Relaxed structures: Hg0.125Zn0.5625Cd0.3125Se0.4375Te0.5625/Zn0.75Mg0.25S0.125Te0.875 on ZnTe(001)

Each layer is strained to the substrate's lattice, and an alloy is one quasirandom cell.

Bulk Hg0.125Zn0.5625Cd0.3125Se0.4375Te0.5625, strained in its (001) plane (5 Cd, 2 Hg, 7 Se, 9 Te and 9 Zn atoms), relaxed in r2SCAN+rVV10:
32
Lattice="8.6083 0 0 0 8.6083 0 0 0 12.1723" pbc="T T T"
Zn 4.384 4.213 0.607
Zn 8.515 4.187 0.603
Hg 8.486 0.002 0.74
Zn 4.461 0.091 0.685
Te 2.149 4.242 1.976
Te 2.29 0.066 2.146
Te 6.44 4.288 2.235
Se 6.301 0.053 2.329
Zn 6.397 6.563 3.637
Cd 2.196 6.395 3.733
Zn 6.336 2.095 3.751
Hg 2.259 2.237 3.931
Te 8.475 6.502 5.238
Te 8.459 2.104 5.305
Se 4.485 2.235 5.408
Te 4.441 6.377 5.377
Zn 4.491 4.213 6.879
Cd 4.354 0.079 6.972
Cd 8.452 4.321 6.972
Cd 8.572 8.583 7.103
Te 2.288 4.346 8.354
Se 6.318 4.268 8.53
Se 2.188 8.557 8.521
Se 6.424 0.056 8.639
Zn 6.394 6.45 9.776
Zn 6.409 2.194 9.945
Zn 2.217 6.51 9.864
Cd 2.167 2.115 10.066
Te 8.574 6.347 11.245
Se 8.437 2.215 11.34
Te 4.35 6.484 11.4
Se 4.457 2.129 11.453

Bulk Zn0.75Mg0.25S0.125Te0.875, strained in its (001) plane (4 Mg, 2 S, 14 Te and 12 Zn atoms), relaxed in r2SCAN+rVV10:
32
Lattice="8.6083 0 0 0 8.6083 0 0 0 12.1524" pbc="T T T"
Zn 4.261 0.018 0.73
Zn 0.079 0.036 0.776
Zn 0.205 4.264 0.945
Zn 4.106 4.283 0.899
Te 6.457 0.054 2.161
Te 6.437 4.255 2.208
Te 2.182 0.02 2.33
S 2.185 4.26 2.347
Zn 2.157 6.29 3.664
Zn 2.265 2.273 3.758
Mg 6.479 6.481 3.767
Mg 6.257 2.127 3.939
S 4.161 2.081 5.239
Te 0.098 2.185 5.284
Te 0.109 6.435 5.339
Te 4.214 6.497 5.292
Zn 4.216 0.156 6.684
Mg 4.246 4.078 6.662
Zn 0.07 0.036 6.805
Zn 0.033 4.28 6.857
Te 6.424 0.117 8.228
Te 6.466 4.243 8.299
Te 2.176 0.03 8.364
Te 2.128 4.297 8.405
Zn 2.14 2.156 9.902
Zn 6.466 2.181 9.915
Zn 2.165 6.468 9.879
Mg 6.48 6.485 9.892
Te 0.032 2.186 11.441
Te 4.272 2.191 11.419
Te 0.113 6.423 11.523
Te 4.223 6.415 11.486

A superlattice of the two layers (6 Cd, 4 Hg, 6 Mg, 4 S, 9 Se, 35 Te and 32 Zn atoms), relaxed in r2SCAN:
96
Lattice="8.6083 0 0 0 8.6083 0 0 0 36.4899" pbc="T T T"
Zn 4.32 4.146 0.532
Zn 4.339 0.185 0.561
Zn 8.581 4.276 0.722
Hg 8.586 0.04 0.761
Te 2.202 4.259 2.07
Te 2.339 0.076 2.222
Se 6.267 0.07 2.198
Te 6.392 4.275 2.179
Zn 6.348 6.58 3.561
Zn 6.326 2.076 3.698
Cd 2.237 6.41 3.805
Hg 2.267 2.247 4
Te 8.444 6.51 5.185
Te 8.431 2.106 5.292
Se 4.516 2.234 5.422
Te 4.486 6.388 5.411
Zn 4.5 4.21 6.897
Cd 8.453 4.34 6.947
Cd 4.361 0.09 6.996
Cd 8.566 8.574 7.077
Te 2.284 4.345 8.36
Se 6.331 4.268 8.536
Se 2.177 8.557 8.52
Se 6.439 0.057 8.645
Zn 6.394 6.449 9.775
Zn 6.413 2.192 9.949
Zn 2.22 6.514 9.876
Cd 2.179 2.109 10.085
Te 8.564 6.346 11.249
Se 8.432 2.212 11.348
Te 4.364 6.497 11.415
Se 4.475 2.111 11.483
Zn 4.388 4.217 12.777
Zn 8.484 4.185 12.779
Zn 4.505 0.083 12.936
Hg 8.401 8.605 12.911
Te 2.135 4.253 14.114
Te 2.249 0.054 14.259
Te 6.43 4.29 14.443
Se 6.318 0.037 14.638
Cd 2.12 6.412 15.855
Zn 6.334 2.147 16.025
Hg 2.227 2.212 16.01
Zn 6.405 6.497 15.958
Te 8.524 2.19 17.54
Te 4.319 6.404 17.55
Se 4.378 2.202 17.582
Te 8.53 6.417 17.561
Zn 4.285 0.088 18.868
Zn 0.017 0.023 18.98
Zn 4.167 4.217 19.075
Zn 0.146 4.27 19.152
Te 6.422 0.048 20.402
Te 2.184 0.018 20.459
S 2.19 4.248 20.485
Te 6.423 4.223 20.474
Zn 2.165 6.285 21.806
Zn 2.263 2.265 21.921
Mg 6.447 6.464 21.99
Mg 6.253 2.104 22.195
S 4.143 2.082 23.448
Te 0.114 2.176 23.479
Te 0.116 6.428 23.504
Te 4.185 6.484 23.494
Zn 4.215 0.149 24.88
Mg 4.24 4.078 24.877
Zn 0.079 0.022 24.991
Zn 0.042 4.281 25.043
Te 6.435 0.095 26.418
Te 6.478 4.23 26.495
Te 2.177 0.019 26.557
Te 2.123 4.293 26.612
Zn 2.147 2.143 28.095
Zn 6.495 2.16 28.113
Zn 2.162 6.468 28.083
Mg 6.483 6.47 28.091
Te 4.287 2.175 29.601
Te 0.055 2.165 29.655
Te 0.118 6.433 29.737
Te 4.227 6.424 29.676
Zn 4.269 0.018 31.09
Zn 0.089 0.033 31.182
Zn 4.114 4.279 31.218
Zn 0.256 4.26 31.29
Te 6.451 0.054 32.544
Te 6.451 4.251 32.49
Te 2.215 0.035 32.731
S 2.229 4.259 32.7
Zn 2.212 6.284 34.033
Mg 6.459 6.434 34.083
Zn 2.319 2.305 34.178
Mg 6.232 2.182 34.258
Te 0.056 2.272 35.562
Te 0.094 6.35 35.622
S 4.225 2.18 35.669
Te 4.262 6.458 35.687
